Relaxed structures: Im-3m Na(110) on P-3m1 CaZn2As2(0001)

6 cells of Na(110) on 5 of CaZn2As2(0001), with [1-1-1] along [1-100]; the film is strained by +0.9% and −1.2% in the plane and +0.3% along its normal. The learned potential PET-MAD placed the film on the substrate, for up to three pairs of terminations. DFT then relaxed up to 6 Å on each side of the interface, with the rest of the substrate held and the rest of the film rigid, and the same atoms of each slab alone.

The interface (As40Ca20Na24Zn40), relaxed in r2SCAN+rVV10:
124
Lattice="0 7.1596 0 -10.3339 -3.5798 0 0 0 50.4" pbc="T T F"
Zn -8.267 -2.385 6.874
Zn -6.2 1.195 6.874
Zn -2.067 1.195 6.874
Zn -4.133 4.774 6.874
Zn 0 4.774 6.874
As -6.203 -1.193 7.248
As -8.27 2.387 7.248
As -4.136 2.387 7.248
As -0.003 2.387 7.248
As -2.07 5.967 7.248
Ca -10.332 -3.575 9.188
Ca -8.265 0.005 9.188
Ca -4.131 0.005 9.188
Ca -6.198 3.585 9.188
Ca -2.064 3.585 9.188
As -8.267 -2.386 10.989
As -6.2 1.194 10.989
As -2.067 1.194 10.989
As -4.134 4.773 10.989
As 0 4.773 10.989
Zn -6.2 -1.193 11.756
Zn -8.267 2.386 11.756
Zn -4.134 2.386 11.756
Zn 0 2.386 11.756
Zn -2.067 5.966 11.756
Zn -8.267 -2.387 13.57
Zn -6.2 1.193 13.57
Zn -2.067 1.193 13.57
Zn -4.134 4.773 13.57
Zn 0 4.773 13.57
As -6.2 -1.193 14.342
As -8.267 2.386 14.342
As -4.134 2.386 14.342
As 0 2.386 14.342
As -2.067 5.966 14.342
Ca -8.267 0 16.144
Ca -4.134 0 16.144
Ca 0 0 16.144
Ca -6.2 3.58 16.144
Ca -2.067 3.58 16.144
As -8.267 -2.387 17.947
As -6.2 1.193 17.947
As -2.067 1.193 17.947
As -4.134 4.773 17.947
As 0 4.773 17.947
Zn -6.2 -1.193 18.719
Zn -8.267 2.386 18.719
Zn -4.134 2.386 18.719
Zn 0 2.386 18.719
Zn -2.067 5.966 18.719
Zn -8.267 -2.387 20.533
Zn -6.2 1.193 20.533
Zn -2.067 1.193 20.533
Zn -4.134 4.773 20.533
Zn 0 4.773 20.533
As -6.2 -1.193 21.305
As -8.267 2.386 21.305
As -4.134 2.386 21.305
As 0 2.386 21.305
As -2.067 5.966 21.305
Ca -8.267 0 23.107
Ca -4.134 0 23.107
Ca 0 0 23.107
Ca -6.2 3.58 23.107
Ca -2.067 3.58 23.107
As -8.267 -2.387 24.909
As -6.2 1.193 24.909
As -2.067 1.193 24.909
As -4.134 4.773 24.909
As 0 4.773 24.909
Zn -6.2 -1.193 25.681
Zn -8.267 2.386 25.681
Zn -4.134 2.386 25.681
Zn 0 2.386 25.681
Zn -2.067 5.966 25.681
Zn -8.267 -2.387 27.496
Zn -6.2 1.193 27.496
Zn -2.067 1.193 27.496
Zn -4.134 4.773 27.496
Zn 0 4.773 27.496
As -6.201 -1.194 28.264
As -8.264 2.388 28.27
As -4.135 2.387 28.257
As -0.005 2.386 28.276
As -2.064 5.962 28.268
Ca -8.267 -0.003 30.04
Ca -4.13 0.017 30.044
Ca -10.327 3.565 30.047
Ca -6.172 3.583 30.067
Ca -2.111 3.564 30.068
As -6.164 1.222 31.869
As -2.132 1.203 31.959
As -4.143 4.76 31.987
As -8.257 -2.403 32.061
As -10.324 1.168 32.068
Zn -6.188 -1.117 32.405
Zn -0.048 2.314 32.351
Zn -2.074 5.976 32.368
Zn -8.194 2.335 32.497
Zn -4.194 2.398 32.976
Na -10.027 3.376 34.488
Na -2.018 3.704 34.463
Na -8.775 -0.443 34.617
Na -3.033 0.327 34.806
Na -5.515 4.521 34.791
Na -6.177 1.295 34.892
Na -0.717 1.614 37.512
Na -4.149 2.622 37.517
Na -7.747 3.766 37.468
Na -0.795 5.187 37.502
Na -4.3 -0.987 37.74
Na -7.705 0.193 37.8
Na -9.41 -0.932 40.583
Na -2.521 0.261 40.583
Na -5.965 1.454 40.583
Na -9.41 2.648 40.583
Na -2.521 3.841 40.583
Na -5.965 5.034 40.583
Na -4.243 -0.928 43.546
Na -7.687 0.265 43.546
Na -0.798 1.458 43.546
Na -4.243 2.652 43.546
Na -7.687 3.845 43.546
Na -0.798 5.038 43.546

The strained slab of Im-3m Na(110) alone (Na24), relaxed in r2SCAN+rVV10:
24
Lattice="0 7.1596 0 -10.3339 -3.5798 0 0 0 22.4" pbc="T T F"
Na -9.404 -0.867 6.746
Na -2.627 0.247 6.801
Na -6.049 1.426 6.778
Na -9.453 2.737 6.783
Na -2.576 3.83 6.829
Na -5.977 5.044 6.809
Na -4.252 -0.944 9.749
Na -7.693 0.279 9.741
Na -0.825 1.459 9.714
Na -4.282 2.628 9.73
Na -7.711 3.86 9.727
Na -0.817 5.043 9.718
Na -9.412 -0.93 12.691
Na -2.523 0.263 12.691
Na -5.967 1.457 12.691
Na -9.412 2.65 12.691
Na -2.523 3.843 12.691
Na -5.967 5.036 12.691
Na -4.245 -0.926 15.654
Na -7.689 0.267 15.654
Na -0.8 1.461 15.654
Na -4.245 2.654 15.654
Na -7.689 3.847 15.654
Na -0.8 5.041 15.654
